Relaxed structures from a DFT study of N2O adsorbed on Ru(0001) precovered with 1.3 dmpd per nm²

They can include metastable forms and reference structures, such as a clean host or a free molecule. Learned potentials proposed many of the starting structures, and made any amorphous part.

A slab (C14H22Ru100), relaxed in rev-vdW-DF2 with the first 50 atoms held:
136
Lattice="13.5531 0 0 -6.7765 11.7373 0 0 0 27.5" pbc="T T F"
Ru 0 1.565 6
Ru 2.711 1.565 6
Ru 5.421 1.565 6
Ru 8.132 1.565 6
Ru 10.842 1.565 6
Ru -1.355 3.912 6
Ru 1.355 3.912 6
Ru 4.066 3.912 6
Ru 6.777 3.912 6
Ru 9.487 3.912 6
Ru -2.711 6.26 6
Ru 0 6.26 6
Ru 2.711 6.26 6
Ru 5.421 6.26 6
Ru 8.132 6.26 6
Ru -4.066 8.607 6
Ru -1.355 8.607 6
Ru 1.355 8.607 6
Ru 4.066 8.607 6
Ru 6.776 8.607 6
Ru -5.421 10.955 6
Ru -2.711 10.955 6
Ru 0 10.955 6
Ru 2.711 10.955 6
Ru 5.421 10.955 6
Ru 1.355 0.782 8.138
Ru 4.066 0.782 8.138
Ru 6.777 0.782 8.138
Ru 9.487 0.782 8.138
Ru 12.198 0.782 8.138
Ru 0 3.13 8.138
Ru 2.711 3.13 8.138
Ru 5.421 3.13 8.138
Ru 8.132 3.13 8.138
Ru 10.843 3.13 8.138
Ru -1.355 5.477 8.138
Ru 1.355 5.477 8.138
Ru 4.066 5.477 8.138
Ru 6.777 5.477 8.138
Ru 9.487 5.477 8.138
Ru -2.711 7.825 8.138
Ru 0 7.825 8.138
Ru 2.711 7.825 8.138
Ru 5.421 7.825 8.138
Ru 8.132 7.825 8.138
Ru -4.066 10.172 8.138
Ru -1.355 10.172 8.138
Ru 1.355 10.172 8.138
Ru 4.066 10.172 8.138
Ru 6.777 10.172 8.138
Ru 10.845 1.56 10.227
Ru 6.773 3.909 10.247
Ru -0.015 6.261 10.235
Ru 4.071 8.615 10.248
Ru -0.007 1.561 10.277
Ru 2.712 1.565 10.274
Ru 5.418 1.57 10.277
Ru 8.132 1.579 10.281
Ru -1.362 3.914 10.269
Ru 1.357 3.915 10.272
Ru 4.062 3.91 10.277
Ru 9.494 3.901 10.266
Ru -2.712 6.259 10.28
Ru 2.701 6.259 10.26
Ru 5.418 6.267 10.292
Ru 8.134 6.257 10.281
Ru -4.065 8.608 10.276
Ru -1.365 8.616 10.279
Ru 1.359 8.605 10.284
Ru 6.785 8.61 10.27
Ru 2.708 10.944 10.278
Ru -5.416 10.952 10.268
Ru -2.712 10.953 10.277
Ru 0.001 10.956 10.278
Ru 5.426 10.96 10.281
Ru 6.767 0.74 12.33
Ru 1.358 0.789 12.335
Ru 4.066 0.779 12.335
Ru 9.481 0.754 12.34
Ru 12.227 0.768 12.347
Ru 0.02 3.112 12.315
Ru 2.717 3.096 12.328
Ru -1.361 5.482 12.335
Ru 4.051 5.465 12.336
Ru 9.517 5.513 12.344
Ru -2.737 7.838 12.336
Ru -0.023 7.834 12.349
Ru 8.141 7.822 12.333
Ru -4.06 10.168 12.338
Ru -1.355 10.176 12.337
Ru 1.319 10.204 12.328
Ru 6.821 10.201 12.325
Ru 5.377 3.123 12.366
Ru 10.878 3.127 12.441
Ru 1.35 5.447 12.418
Ru 6.765 5.505 12.354
Ru 5.479 7.833 12.364
Ru 4.081 10.192 12.357
Ru 8.089 3.128 12.47
Ru 2.733 7.861 12.459
C 10.645 1.703 14.132
C 6.739 3.945 14.097
C 4.15 8.619 14.075
C 0.293 6.308 14.166
H 9.732 1.021 14.258
H 6.794 5.06 14.346
C 2.798 6.579 14.334
H 0.162 7.431 14.295
H 5.11 8.035 14.322
C 9.175 3.749 14.376
H 4.3 9.672 14.444
H 5.745 3.555 14.451
H 9.222 4.857 14.526
C 1.597 5.756 14.525
H 3.754 5.995 14.453
H 11.516 1.184 14.583
C 7.874 3.148 14.581
C 10.473 3.089 14.557
H -0.576 5.803 14.62
C 2.914 8.004 14.574
H 6.752 1.391 15.166
H 1.905 9.811 15.2
H 0.897 3.852 15.284
H 2.659 4.047 15.307
H -1.112 3.311 15.425
C 7.591 2.01 15.528
C 1.704 4.576 15.457
H -2.144 4.77 15.537
C 11.414 3.67 15.578
C 2.076 8.781 15.556
H 8.456 1.357 15.69
H 1.1 8.322 15.751
H 7.304 2.428 16.511
H 1.659 4.91 16.512
H 2.614 8.838 16.52
H 11.095 3.377 16.597

A slab (C14H22Ru100), relaxed in rev-vdW-DF2 with the first 50 atoms held:
136
Lattice="13.5531 0 0 -6.7765 11.7373 0 0 0 27.5" pbc="T T F"
Ru 0 1.565 6
Ru 2.711 1.565 6
Ru 5.421 1.565 6
Ru 8.132 1.565 6
Ru 10.842 1.565 6
Ru -1.355 3.912 6
Ru 1.355 3.912 6
Ru 4.066 3.912 6
Ru 6.777 3.912 6
Ru 9.487 3.912 6
Ru -2.711 6.26 6
Ru 0 6.26 6
Ru 2.711 6.26 6
Ru 5.421 6.26 6
Ru 8.132 6.26 6
Ru -4.066 8.607 6
Ru -1.355 8.607 6
Ru 1.355 8.607 6
Ru 4.066 8.607 6
Ru 6.776 8.607 6
Ru -5.421 10.955 6
Ru -2.711 10.955 6
Ru 0 10.955 6
Ru 2.711 10.955 6
Ru 5.421 10.955 6
Ru 1.355 0.782 8.138
Ru 4.066 0.782 8.138
Ru 6.777 0.782 8.138
Ru 9.487 0.782 8.138
Ru 12.198 0.782 8.138
Ru 0 3.13 8.138
Ru 2.711 3.13 8.138
Ru 5.421 3.13 8.138
Ru 8.132 3.13 8.138
Ru 10.843 3.13 8.138
Ru -1.355 5.477 8.138
Ru 1.355 5.477 8.138
Ru 4.066 5.477 8.138
Ru 6.777 5.477 8.138
Ru 9.487 5.477 8.138
Ru -2.711 7.825 8.138
Ru 0 7.825 8.138
Ru 2.711 7.825 8.138
Ru 5.421 7.825 8.138
Ru 8.132 7.825 8.138
Ru -4.066 10.172 8.138
Ru -1.355 10.172 8.138
Ru 1.355 10.172 8.138
Ru 4.066 10.172 8.138
Ru 6.777 10.172 8.138
Ru 10.838 1.561 10.228
Ru 1.361 3.908 10.248
Ru 0.001 1.579 10.278
Ru 2.718 1.576 10.276
Ru 5.426 1.565 10.272
Ru 8.137 1.566 10.278
Ru -1.361 3.905 10.264
Ru 4.066 3.904 10.279
Ru 6.776 3.906 10.283
Ru 9.496 3.905 10.279
Ru -2.709 6.259 10.272
Ru -0.002 6.261 10.285
Ru 2.713 6.261 10.273
Ru 5.433 6.258 10.259
Ru 8.122 6.259 10.264
Ru -4.061 8.608 10.274
Ru -1.354 8.611 10.288
Ru 1.354 8.61 10.283
Ru 4.062 8.607 10.276
Ru 6.779 8.612 10.27
Ru 5.429 10.941 10.27
Ru -5.421 10.952 10.274
Ru -2.707 10.956 10.278
Ru -0.003 10.953 10.273
Ru 2.706 10.962 10.281
Ru 1.376 0.74 12.326
Ru 4.074 0.782 12.338
Ru 6.777 0.783 12.338
Ru 12.212 0.754 12.344
Ru 5.428 3.113 12.337
Ru 8.102 3.139 12.331
Ru 6.783 5.417 12.332
Ru -1.353 5.506 12.342
Ru 4.093 5.481 12.346
Ru 9.481 5.484 12.34
Ru 0.002 7.829 12.337
Ru 2.682 7.828 12.348
Ru -4.049 10.218 12.33
Ru -1.351 10.182 12.344
Ru 1.356 10.186 12.337
Ru 4.052 10.187 12.32
Ru 6.778 10.223 12.324
Ru 9.468 0.773 12.355
Ru 2.758 3.115 12.363
Ru 10.818 3.136 12.431
Ru 1.353 5.505 12.359
Ru -2.674 7.824 12.351
Ru 5.386 7.873 12.436
Ru 8.176 7.869 12.435
Ru 0.043 3.125 12.476
C 11.017 1.694 14.107
C 1.363 3.943 14.094
C 4.288 6.958 14.175
C 9.233 6.986 14.19
H 11.933 1.014 14.254
H 1.315 5.063 14.336
H 4.388 5.836 14.345
H 9.123 5.871 14.344
C 6.76 7.178 14.339
H 2.354 3.549 14.449
C -1.08 3.748 14.378
H 6.769 6.05 14.353
H 10.141 1.169 14.547
C 11.174 3.08 14.55
H -1.13 4.856 14.53
C 0.226 3.153 14.587
H -3.366 7.346 14.616
H 3.331 7.318 14.599
C 5.449 7.761 14.573
C 8.065 7.783 14.571
H 7.729 9.868 15.146
H 1.348 1.403 15.185
H 5.782 9.832 15.197
H 9.175 3.341 15.353
C 8.317 8.991 15.443
H -4.177 9.28 15.368
H 4.121 9.253 15.352
C 0.506 2.02 15.541
C 5.176 8.956 15.457
C 10.215 3.625 15.578
H 10.277 4.721 15.639
H -0.359 1.365 15.698
H 0.786 2.441 16.524
H 5.362 8.705 16.518
H 8.093 8.761 16.501
H 10.474 3.228 16.577

A slab (C14H22Ru100), relaxed in rev-vdW-DF2 with the first 50 atoms held:
136
Lattice="13.5531 0 0 -6.7765 11.7373 0 0 0 27.5" pbc="T T F"
Ru 0 1.565 6
Ru 2.711 1.565 6
Ru 5.421 1.565 6
Ru 8.132 1.565 6
Ru 10.842 1.565 6
Ru -1.355 3.912 6
Ru 1.355 3.912 6
Ru 4.066 3.912 6
Ru 6.777 3.912 6
Ru 9.487 3.912 6
Ru -2.711 6.26 6
Ru 0 6.26 6
Ru 2.711 6.26 6
Ru 5.421 6.26 6
Ru 8.132 6.26 6
Ru -4.066 8.607 6
Ru -1.355 8.607 6
Ru 1.355 8.607 6
Ru 4.066 8.607 6
Ru 6.776 8.607 6
Ru -5.421 10.955 6
Ru -2.711 10.955 6
Ru 0 10.955 6
Ru 2.711 10.955 6
Ru 5.421 10.955 6
Ru 1.355 0.782 8.138
Ru 4.066 0.782 8.138
Ru 6.777 0.782 8.138
Ru 9.487 0.782 8.138
Ru 12.198 0.782 8.138
Ru 0 3.13 8.138
Ru 2.711 3.13 8.138
Ru 5.421 3.13 8.138
Ru 8.132 3.13 8.138
Ru 10.843 3.13 8.138
Ru -1.355 5.477 8.138
Ru 1.355 5.477 8.138
Ru 4.066 5.477 8.138
Ru 6.777 5.477 8.138
Ru 9.487 5.477 8.138
Ru -2.711 7.825 8.138
Ru 0 7.825 8.138
Ru 2.711 7.825 8.138
Ru 5.421 7.825 8.138
Ru 8.132 7.825 8.138
Ru -4.066 10.172 8.138
Ru -1.355 10.172 8.138
Ru 1.355 10.172 8.138
Ru 4.066 10.172 8.138
Ru 6.777 10.172 8.138
Ru 10.835 1.553 10.232
Ru 1.359 8.602 10.225
Ru -2.713 10.952 10.249
Ru -0.002 1.576 10.281
Ru 2.709 1.576 10.282
Ru 5.421 1.563 10.282
Ru 8.134 1.566 10.274
Ru -1.364 3.91 10.264
Ru 1.366 3.911 10.25
Ru 4.069 3.915 10.273
Ru 6.775 3.914 10.276
Ru 9.489 3.913 10.269
Ru -2.712 6.267 10.277
Ru -0.007 6.251 10.291
Ru 2.72 6.268 10.28
Ru 5.425 6.259 10.269
Ru 8.127 6.261 10.28
Ru -4.067 8.613 10.278
Ru -1.355 8.621 10.28
Ru 4.06 8.607 10.277
Ru 6.779 8.608 10.27
Ru 0.006 10.946 10.265
Ru 5.427 10.945 10.28
Ru -5.423 10.957 10.276
Ru 2.703 10.955 10.278
Ru 1.33 0.757 12.32
Ru 6.8 0.823 12.346
Ru 9.479 0.797 12.337
Ru 12.208 0.754 12.347
Ru 5.426 3.13 12.333
Ru 8.101 3.147 12.328
Ru -1.382 5.514 12.346
Ru 4.107 5.506 12.327
Ru 6.778 5.471 12.337
Ru 9.461 5.503 12.328
Ru -2.719 7.782 12.333
Ru -0.006 7.807 12.338
Ru 2.741 7.813 12.348
Ru 5.429 7.833 12.336
Ru 8.133 7.822 12.335
Ru 4.093 10.158 12.323
Ru 6.782 10.171 12.336
Ru 4.047 0.813 12.361
Ru 2.761 3.121 12.365
Ru 10.816 3.138 12.416
Ru 1.385 5.49 12.355
Ru -4.104 10.163 12.366
Ru 1.39 10.18 12.428
Ru 0.042 3.13 12.461
Ru -1.391 10.169 12.471
C 11.017 1.767 14.143
C 1.369 3.969 14.082
C 1.19 8.759 14.122
C -2.716 10.99 14.095
H 4.103 0.369 14.344
H 11.929 1.098 14.284
C -1.084 3.822 14.348
H 1.337 5.1 14.307
H 0.275 8.082 14.261
H -3.706 10.591 14.449
C -0.274 10.806 14.375
H 6.547 0.177 14.524
C 11.166 3.17 14.527
H 2.349 3.577 14.465
H -1.124 4.937 14.482
C 1.029 10.149 14.546
H 10.142 1.257 14.584
C 0.213 3.214 14.581
H 2.067 8.238 14.561
C -1.575 10.202 14.584
H 1.266 1.429 15.2
H -2.694 8.453 15.186
H 9.152 3.405 15.286
H 10.115 4.9 15.289
H 3.034 10.43 15.327
H 8.718 0.097 15.536
C 10.162 3.81 15.452
C -1.852 9.071 15.54
C 1.997 10.735 15.541
C 0.469 2.1 15.563
H -0.987 8.416 15.699
H -0.42 1.493 15.771
H 0.804 2.537 16.521
H 10.443 3.634 16.508
H -2.132 9.494 16.522
H 1.741 10.398 16.564

A slab (C14H22Ru100), relaxed in rev-vdW-DF2 with the first 50 atoms held:
136
Lattice="13.5531 0 0 -6.7765 11.7373 0 0 0 27.5" pbc="T T F"
Ru 0 1.565 6
Ru 2.711 1.565 6
Ru 5.421 1.565 6
Ru 8.132 1.565 6
Ru 10.842 1.565 6
Ru -1.355 3.912 6
Ru 1.355 3.912 6
Ru 4.066 3.912 6
Ru 6.777 3.912 6
Ru 9.487 3.912 6
Ru -2.711 6.26 6
Ru 0 6.26 6
Ru 2.711 6.26 6
Ru 5.421 6.26 6
Ru 8.132 6.26 6
Ru -4.066 8.607 6
Ru -1.355 8.607 6
Ru 1.355 8.607 6
Ru 4.066 8.607 6
Ru 6.776 8.607 6
Ru -5.421 10.955 6
Ru -2.711 10.955 6
Ru 0 10.955 6
Ru 2.711 10.955 6
Ru 5.421 10.955 6
Ru 1.355 0.782 8.138
Ru 4.066 0.782 8.138
Ru 6.777 0.782 8.138
Ru 9.487 0.782 8.138
Ru 12.198 0.782 8.138
Ru 0 3.13 8.138
Ru 2.711 3.13 8.138
Ru 5.421 3.13 8.138
Ru 8.132 3.13 8.138
Ru 10.843 3.13 8.138
Ru -1.355 5.477 8.138
Ru 1.355 5.477 8.138
Ru 4.066 5.477 8.138
Ru 6.777 5.477 8.138
Ru 9.487 5.477 8.138
Ru -2.711 7.825 8.138
Ru 0 7.825 8.138
Ru 2.711 7.825 8.138
Ru 5.421 7.825 8.138
Ru 8.132 7.825 8.138
Ru -4.066 10.172 8.138
Ru -1.355 10.172 8.138
Ru 1.355 10.172 8.138
Ru 4.066 10.172 8.138
Ru 6.777 10.172 8.138
Ru 4.072 3.917 10.229
Ru -2.706 10.952 10.247
Ru -0.009 1.565 10.266
Ru 2.714 1.574 10.264
Ru 5.411 1.558 10.275
Ru 8.127 1.556 10.275
Ru 10.844 1.56 10.27
Ru -1.363 3.914 10.279
Ru 1.358 3.903 10.275
Ru 6.785 3.916 10.275
Ru 9.482 3.914 10.264
Ru -2.705 6.253 10.254
Ru -0.002 6.261 10.291
Ru 2.713 6.255 10.274
Ru 5.416 6.262 10.282
Ru 8.131 6.263 10.278
Ru -4.067 8.606 10.273
Ru -1.347 8.608 10.278
Ru 1.357 8.604 10.276
Ru 4.066 8.608 10.274
Ru 6.771 8.606 10.274
Ru -0.004 10.945 10.276
Ru 2.714 10.948 10.283
Ru 5.42 10.95 10.279
Ru -5.422 10.954 10.283
Ru 1.304 0.787 12.343
Ru 6.795 0.765 12.323
Ru 12.236 0.756 12.335
Ru 0.001 3.12 12.324
Ru 5.448 3.132 12.34
Ru 8.1 3.094 12.343
Ru 1.325 5.482 12.33
Ru 6.75 5.49 12.324
Ru -2.703 7.81 12.344
Ru 0.017 7.827 12.34
Ru 2.71 7.823 12.338
Ru 5.413 7.814 12.335
Ru 1.359 10.169 12.338
Ru 4.074 10.161 12.343
Ru 6.769 10.167 12.336
Ru 9.478 0.742 12.352
Ru 2.694 3.145 12.43
Ru 10.845 3.091 12.415
Ru -1.3 5.472 12.351
Ru 4.064 5.502 12.355
Ru 9.437 5.502 12.447
Ru 8.117 7.855 12.354
Ru -1.318 10.136 12.361
Ru -4.088 10.168 12.354
Ru 4.096 0.748 12.473
C 9.523 2.498 14.139
C 4.039 3.711 14.113
C -3.993 7.005 14.125
C -2.741 10.942 14.096
H 8.49 2.955 14.285
H 5.086 3.263 14.255
H -2.982 7.489 14.345
H -3.74 10.433 14.336
C 2.992 1.421 14.381
C 10.607 4.772 14.366
H 2.007 0.914 14.536
C 2.921 2.877 14.549
C 10.661 3.321 14.54
H -1.961 5.279 14.525
H 8.752 7.662 14.523
H -1.91 10.276 14.452
C 4.16 0.585 14.584
H 9.511 1.479 14.58
H 4.05 4.734 14.55
C 9.44 5.609 14.567
H 6.244 0.497 15.155
H 7.366 5.705 15.172
H 11.908 1.697 15.252
H 1.685 4.483 15.318
H -0.929 3.326 15.407
C 5.289 0.908 15.527
H 0.993 2.846 15.493
C 11.689 2.753 15.479
C 1.923 3.429 15.53
C 8.323 5.286 15.529
H 5.417 1.984 15.693
H 8.188 4.212 15.697
H 5.083 0.443 16.509
H 11.33 2.819 16.523
H 8.549 5.748 16.507
H 2.323 3.359 16.559

A slab (C14H22N2ORu100), relaxed in rev-vdW-DF2 with the first 50 atoms held:
139
Lattice="13.5531 0 0 -6.7765 11.7373 0 0 0 25" pbc="T T F"
Ru 0 1.565 6
Ru 2.711 1.565 6
Ru 5.421 1.565 6
Ru 8.132 1.565 6
Ru 10.842 1.565 6
Ru -1.355 3.912 6
Ru 1.355 3.912 6
Ru 4.066 3.912 6
Ru 6.777 3.912 6
Ru 9.487 3.912 6
Ru -2.711 6.26 6
Ru 0 6.26 6
Ru 2.711 6.26 6
Ru 5.421 6.26 6
Ru 8.132 6.26 6
Ru -4.066 8.607 6
Ru -1.355 8.607 6
Ru 1.355 8.607 6
Ru 4.066 8.607 6
Ru 6.776 8.607 6
Ru -5.421 10.955 6
Ru -2.711 10.955 6
Ru 0 10.955 6
Ru 2.711 10.955 6
Ru 5.421 10.955 6
Ru 1.355 0.782 8.138
Ru 4.066 0.782 8.138
Ru 6.777 0.782 8.138
Ru 9.487 0.782 8.138
Ru 12.198 0.782 8.138
Ru 0 3.13 8.138
Ru 2.711 3.13 8.138
Ru 5.421 3.13 8.138
Ru 8.132 3.13 8.138
Ru 10.843 3.13 8.138
Ru -1.355 5.477 8.138
Ru 1.355 5.477 8.138
Ru 4.066 5.477 8.138
Ru 6.777 5.477 8.138
Ru 9.487 5.477 8.138
Ru -2.711 7.825 8.138
Ru 0 7.825 8.138
Ru 2.711 7.825 8.138
Ru 5.421 7.825 8.138
Ru 8.132 7.825 8.138
Ru -4.066 10.172 8.138
Ru -1.355 10.172 8.138
Ru 1.355 10.172 8.138
Ru 4.066 10.172 8.138
Ru 6.777 10.172 8.138
Ru 8.132 1.554 10.241
Ru 1.367 3.908 10.23
Ru -2.707 6.266 10.25
Ru 5.427 10.965 10.234
Ru -0.007 1.569 10.279
Ru 2.704 1.573 10.277
Ru 5.422 1.563 10.284
Ru 10.831 1.553 10.292
Ru -1.336 3.911 10.265
Ru 4.066 3.897 10.289
Ru 6.77 3.914 10.277
Ru 9.503 3.925 10.274
Ru -0.012 6.25 10.278
Ru 2.72 6.269 10.292
Ru 5.426 6.254 10.253
Ru 8.126 6.262 10.268
Ru -4.068 8.611 10.275
Ru -1.362 8.6 10.275
Ru 1.353 8.591 10.278
Ru 4.064 8.619 10.266
Ru 6.766 8.608 10.279
Ru -0.001 10.938 10.267
Ru -5.411 10.954 10.281
Ru -2.712 10.95 10.268
Ru 2.714 10.963 10.287
Ru 1.372 0.765 12.326
Ru 4.048 0.757 12.335
Ru 12.165 0.783 12.339
Ru 2.732 3.098 12.348
Ru 10.867 3.119 12.336
Ru 8.143 3.187 12.328
Ru 1.37 5.488 12.337
Ru 6.815 5.486 12.338
Ru 9.462 5.506 12.344
Ru 2.675 7.82 12.348
Ru 0.028 7.851 12.332
Ru 8.136 7.861 12.318
Ru 1.328 10.124 12.319
Ru -4.066 10.17 12.336
Ru -1.345 10.168 12.334
Ru 6.69 0.707 12.357
Ru 9.466 0.805 12.421
Ru 0.025 3.093 12.43
Ru 5.449 3.079 12.417
Ru 4.069 5.446 12.351
Ru -2.725 7.858 12.364
Ru 4.041 10.2 12.422
Ru 6.804 10.18 12.35
Ru -1.373 5.504 12.481
Ru 5.436 7.793 12.467
N 7.938 1.58 13.642
C 1.132 3.985 14.136
C 5.369 6.202 14.083
C -2.747 6.255 14.102
C 5.326 10.689 14.159
H 1.257 5.115 14.264
H 4.37 5.665 14.299
H 9.861 5.656 14.34
C 4.274 8.402 14.35
H 6.361 10.23 14.29
N 7.592 2.708 14.35
O 6.226 2.889 14.36
C -1.374 4.231 14.374
C -0.154 3.43 14.549
H 11.237 3.639 14.517
H 6.184 5.537 14.466
H -2.9 7.31 14.457
H 3.286 7.881 14.477
C 4.186 9.857 14.535
H 2.02 3.49 14.581
C -1.5 5.658 14.596
C 5.442 7.577 14.589
H 5.331 11.698 14.606
H -0.531 7.494 15.2
H 7.508 7.53 15.222
H 0.599 1.552 15.333
H 2.157 9.901 15.284
H 2.979 11.479 15.317
H 12.387 1.795 15.526
C -0.186 2.296 15.541
C 3.126 10.398 15.462
C -0.658 6.457 15.555
C 6.534 7.908 15.574
H 0.335 6.025 15.724
H 6.632 8.982 15.77
H -1.173 6.497 16.533
H 6.308 7.413 16.535
H 3.411 10.219 16.516
H -0.033 2.684 16.565

A slab (C14H22N2ORu100), relaxed in rev-vdW-DF2 with the first 50 atoms held:
139
Lattice="13.5531 0 0 -6.7765 11.7373 0 0 0 25" pbc="T T F"
Ru 0 1.565 6
Ru 2.711 1.565 6
Ru 5.421 1.565 6
Ru 8.132 1.565 6
Ru 10.842 1.565 6
Ru -1.355 3.912 6
Ru 1.355 3.912 6
Ru 4.066 3.912 6
Ru 6.777 3.912 6
Ru 9.487 3.912 6
Ru -2.711 6.26 6
Ru 0 6.26 6
Ru 2.711 6.26 6
Ru 5.421 6.26 6
Ru 8.132 6.26 6
Ru -4.066 8.607 6
Ru -1.355 8.607 6
Ru 1.355 8.607 6
Ru 4.066 8.607 6
Ru 6.776 8.607 6
Ru -5.421 10.955 6
Ru -2.711 10.955 6
Ru 0 10.955 6
Ru 2.711 10.955 6
Ru 5.421 10.955 6
Ru 1.355 0.782 8.138
Ru 4.066 0.782 8.138
Ru 6.777 0.782 8.138
Ru 9.487 0.782 8.138
Ru 12.198 0.782 8.138
Ru 0 3.13 8.138
Ru 2.711 3.13 8.138
Ru 5.421 3.13 8.138
Ru 8.132 3.13 8.138
Ru 10.843 3.13 8.138
Ru -1.355 5.477 8.138
Ru 1.355 5.477 8.138
Ru 4.066 5.477 8.138
Ru 6.777 5.477 8.138
Ru 9.487 5.477 8.138
Ru -2.711 7.825 8.138
Ru 0 7.825 8.138
Ru 2.711 7.825 8.138
Ru 5.421 7.825 8.138
Ru 8.132 7.825 8.138
Ru -4.066 10.172 8.138
Ru -1.355 10.172 8.138
Ru 1.355 10.172 8.138
Ru 4.066 10.172 8.138
Ru 6.777 10.172 8.138
Ru 5.426 1.568 10.232
Ru -4.078 8.603 10.25
Ru 0.002 1.566 10.265
Ru 2.703 1.57 10.295
Ru 8.12 1.556 10.297
Ru 10.838 1.571 10.281
Ru -1.349 3.91 10.291
Ru 1.362 3.901 10.283
Ru 4.059 3.905 10.29
Ru 6.795 3.91 10.264
Ru 9.497 3.917 10.281
Ru -2.71 6.257 10.262
Ru 0.003 6.256 10.252
Ru 2.708 6.265 10.273
Ru 5.423 6.262 10.274
Ru 8.144 6.262 10.269
Ru -1.353 8.597 10.265
Ru 1.364 8.612 10.264
Ru 4.063 8.601 10.263
Ru 6.771 8.603 10.272
Ru -2.717 10.941 10.264
Ru -5.432 10.954 10.277
Ru 0.002 10.969 10.301
Ru 2.708 10.953 10.284
Ru 5.411 10.959 10.271
Ru 4.019 0.745 12.33
Ru 1.352 0.751 12.337
Ru 9.42 0.782 12.34
Ru 8.182 3.152 12.333
Ru -1.35 5.493 12.334
Ru 1.421 5.463 12.342
Ru 4.121 5.48 12.327
Ru 6.801 5.463 12.334
Ru 9.467 5.469 12.333
Ru 5.421 7.786 12.345
Ru 8.134 7.791 12.324
Ru -1.369 10.148 12.337
Ru -4.086 10.153 12.305
Ru 1.368 10.214 12.337
Ru 6.782 0.77 12.448
Ru 12.147 0.801 12.436
Ru -0.008 3.147 12.354
Ru 2.75 3.098 12.431
Ru 5.44 3.235 12.36
Ru 10.848 3.158 12.371
Ru -2.733 7.846 12.439
Ru 0.016 7.825 12.37
Ru 2.676 7.765 12.399
Ru 4.02 10.134 12.351
Ru 6.766 10.132 12.419
N 5.318 1.711 13.637
C -1.311 2.368 14.141
C 5.458 9.583 14.149
C 1.645 6.862 14.211
C -2.397 9.107 14.222
N 4.171 1.428 14.347
H 1.46 5.74 14.342
C -0.859 7.082 14.313
H -1.492 9.801 14.276
H 4.417 10.032 14.281
C 13.299 0.138 14.363
O 3.309 2.51 14.361
H -0.306 2.849 14.377
H -0.888 5.96 14.418
H 0.725 0.653 14.53
C -2.17 7.709 14.543
C 0.445 7.672 14.519
C 6.585 10.423 14.544
C 12.125 0.964 14.56
H 11.438 3.017 14.559
H 5.454 8.571 14.603
H -3.238 9.593 14.732
H 2.525 7.069 14.845
H 1.456 9.516 15.063
H 10.043 1.032 15.154
H -3.1 5.914 15.313
H 7.828 8.821 15.294
H -4.137 7.351 15.389
C 11.005 0.628 15.514
C -3.102 7 15.496
C 0.677 8.838 15.454
C 7.607 9.878 15.504
H -5.011 10.459 15.453
H -0.221 9.431 15.658
H 4.105 11.291 15.687
H 1.038 8.441 16.421
H 11.221 1.097 16.492
H -2.778 7.173 16.54
H 7.229 9.952 16.541
